Relaxed crystal structures

NbOBr3 (P-421m), relaxed in r2SCAN+D4:
{"group": "P-42_1m", "cell": {"a": 11.729, "c": 3.899}, "sites": [["Nb", "4e", 0.1243, 0.6243, 0.2019], ["O", "4e", 0.1147, 0.6147, 0.7468], ["Br", "4e", 0.3951, 0.8951, 0.7375], ["Br", "8f", 0.1039, 0.8306, 0.2537]]}

NbOCl3 (P-421m), relaxed in r2SCAN+D4:
{"group": "P-42_1m", "cell": {"a": 10.99, "c": 3.891}, "sites": [["Nb", "4e", 0.1262, 0.6262, 0.2013], ["O", "4e", 0.1147, 0.6147, 0.7472], ["Cl", "4e", 0.3957, 0.8957, 0.7387], ["Cl", "8f", 0.1052, 0.8319, 0.2537]]}

NbSCl3 (P2/c), relaxed in r2SCAN+D4:
{"group": "P2/c", "cell": {"a": 6.35, "b": 6.637, "c": 11.95, "beta": 98.9}, "sites": [["Nb", "4g", 0.9257, 0.138, 0.3524], ["S", "4g", 0.1485, 0.4096, 0.2958], ["Cl", "4g", 0.2467, 0.9367, 0.305], ["Cl", "4g", 0.8455, 0.816, 0.459], ["Cl", "4g", 0.639, 0.2891, 0.4236]]}

NbSCl3 (Cm), relaxed in r2SCAN+D4:
{"group": "Cm", "cell": {"a": 8.815, "b": 8.116, "c": 3.563, "beta": 88.35}, "sites": [["Nb", "2a", 0, 0, 0.04], ["S", "2a", 0.1776, 0, 0.477], ["Cl", "2a", 0.7844, 0, 0.4576], ["Cl", "4b", 0.9737, 0.2831, -0.0338]]}

NbSF3 (Imm2), relaxed in r2SCAN+D4:
{"group": "Imm2", "cell": {"a": 8.405, "b": 9.456, "c": 5.112}, "sites": [["Nb", "4c", 0.2018, 0, 0], ["S", "4c", 0.2056, 0, 0.4204], ["F", "4d", 0, 0.125, 0.9417], ["F", "8e", 0.3284, 0.1534, 0.916]]}

Nb2NF7 (C2/m), relaxed in r2SCAN+D4:
{"group": "C2/m", "cell": {"a": 9.46, "b": 9.111, "c": 7.9, "beta": 115.23}, "sites": [["Nb", "4i", 0.1988, 0, 0.117], ["Nb", "4i", 0.1983, 0, 0.5848], ["N", "4i", 0.1987, 0, 0.3517], ["F", "4i", 0.161, 0, 0.8324], ["F", "4g", 0, 0.1315, 0], ["F", "4h", 0, 0.1322, 0.5], ["F", "8j", 0.3324, 0.1553, 0.1468], ["F", "8j", 0.3278, 0.1588, 0.6901]]}

TaNbNF7 (P21), relaxed in r2SCAN+D4:
{"group": "P2_1", "cell": {"a": 12.112, "b": 4.97, "c": 6.007, "beta": 103.86}, "sites": [["Nb", "2a", 0.0676, 0.266, 0.8859], ["Ta", "2a", 0.3161, 0.6325, 0.936], ["N", "2a", 0.026, 1.0491, 0.1128], ["F", "2a", 1.0034, 0.0925, 0.6114], ["F", "2a", 0.2099, 0.9326, 0.9031], ["F", "2a", 0.2132, 0.4459, 1.113], ["F", "2a", 0.4022, 0.3182, 0.966], ["F", "2a", 0.3801, 0.7797, 0.7162], ["F", "2a", 0.1947, 0.4459, 0.7084], ["F", "2a", 0.3966, 0.7759, 0.2092]]}

TaNbNF7 (Ima2), relaxed in r2SCAN+D4:
{"group": "Ima2", "cell": {"a": 5.721, "b": 13.557, "c": 7.584}, "sites": [["Ta", "4b", 0.25, 0.141, 0], ["Nb", "4b", 0.25, 0.5751, 0.1418], ["N", "4a", 0, 0, 0.5653], ["F", "4b", 0.25, 0.0044, 0.8959], ["F", "4b", 0.25, 0.2241, 0.5258], ["F", "4b", 0.25, 0.6873, 0.9987], ["F", "8c", 0.0007, 0.1562, 0.8204], ["F", "8c", 0.0195, 0.1097, 0.1605]]}

Nb2NF7 (Ima2), relaxed in r2SCAN+D4:
{"group": "Ima2", "cell": {"a": 5.728, "b": 13.529, "c": 7.563}, "sites": [["Nb", "4b", 0.25, 0.1418, 0.002], ["Nb", "4b", 0.25, 0.5748, 0.1436], ["N", "4a", 0, 0, 0.5655], ["F", "4b", 0.25, 0.0044, 0.8967], ["F", "4b", 0.25, 0.2232, 0.5248], ["F", "4b", 0.25, 0.6878, 1.0012], ["F", "8c", 0.0007, 0.1564, 0.8216], ["F", "8c", 0.0206, 0.1099, 0.1621]]}

TaNbNF7 (P21), relaxed in r2SCAN+D4:
{"group": "P2_1", "cell": {"a": 11.439, "b": 4.975, "c": 5.271, "beta": 95.18}, "sites": [["Nb", "2a", 0.1012, 0.266, 0.9754], ["Ta", "2a", 0.3357, 0.641, 0.2525], ["N", "2a", 0.9889, 0.0535, 0.1256], ["F", "2a", 0.1222, 0.095, 0.6684], ["F", "2a", 0.2386, 0.9416, 0.1219], ["F", "2a", 0.1805, 0.4604, 0.3111], ["F", "2a", 0.4106, 0.3292, 0.3743], ["F", "2a", 0.4646, 0.7845, 0.1176], ["F", "2a", 0.2804, 0.45, 0.9335], ["F", "2a", 0.3408, 0.7979, 0.5696]]}

Nb2NClF6 (Pma2), relaxed in r2SCAN+D4:
{"group": "Pma2", "cell": {"a": 5.704, "b": 7.752, "c": 7.721}, "sites": [["Nb", "2c", 0.25, 0.2436, 0.4343], ["Nb", "2c", 0.25, 0.8677, 0.0791], ["N", "2a", 0, 0, 0.0041], ["Cl", "2c", 0.25, 0.633, 0.8994], ["F", "2c", 0.25, 0.0053, 0.327], ["F", "2c", 0.25, 0.477, 0.4775], ["F", "4d", 0.0039, 0.2758, 0.2553], ["F", "4d", 0.0177, 0.1793, 0.5854]]}

TaNbNF7 (Ima2), relaxed in r2SCAN+rVV10:
{"group": "Ima2", "cell": {"a": 5.709, "b": 13.347, "c": 7.458}, "sites": [["Ta", "4b", 0.25, 0.1426, 0], ["Nb", "4b", 0.25, 0.5763, 0.1359], ["N", "4a", 0, 0, 0.5568], ["F", "4b", 0.25, 0.004, 0.8947], ["F", "4b", 0.25, 0.22, 0.5219], ["F", "4b", 0.25, 0.6911, 0.9926], ["F", "8c", 0.0008, 0.1577, 0.8171], ["F", "8c", 0.0187, 0.1116, 0.1634]]}
